Relaxed structures: Pm-3m SrTiO3(110) on R3m BaTiO3(11-20)

1 cell of SrTiO3(110) on 1 of BaTiO3(11-20), with [001] along [1-10-1]; the film is strained by +2.8% and +2.5% in the plane and −1.4% along its normal. The learned potential PET-MAD placed the film on the substrate, for up to three pairs of terminations. DFT then relaxed up to 6 Å on each side of the interface, with the rest of the substrate held and the rest of the film rigid, and the same atoms of each slab alone.

The strained slab of Pm-3m SrTiO3(110) alone (21 O, 7 Sr and 7 Ti atoms), relaxed in r2SCAN+rVV10:
35
Lattice="4.0016 0 0 0.0153 5.6645 0 0 0 32" pbc="T T F"
O 1.97 1.558 6.816
Sr 3.983 2.803 7.827
O 3.977 5.453 7.83
Ti 1.976 0.181 7.876
O 1.968 3.895 8.984
O 1.965 1.124 9.412
Ti 2.04 2.849 10.531
O 3.948 2.759 10.544
Sr 4 5.659 10.597
O 1.972 4.261 11.823
O 1.959 1.419 11.981
Sr 3.976 2.822 13.267
Ti 1.983 5.654 13.267
O 3.984 5.654 13.267
O 1.971 1.406 14.627
O 1.979 4.238 14.627
Ti 1.975 2.822 15.987
O 3.976 2.822 15.987
Sr 3.984 5.654 15.987
O 1.971 1.406 17.348
O 1.979 4.238 17.348
Sr 3.976 2.822 18.708
Ti 1.983 5.654 18.708
O 3.984 5.654 18.708
O 1.971 1.406 20.068
O 1.979 4.238 20.068
Sr 3.963 0.037 21.397
O 3.98 2.809 21.424
Ti 1.959 2.888 21.435
O 1.967 1.195 22.614
O 1.978 3.979 22.949
Sr 3.971 2.893 24.136
Ti 1.96 0.267 24.15
O 3.984 5.505 24.209
O 1.968 1.657 25.191
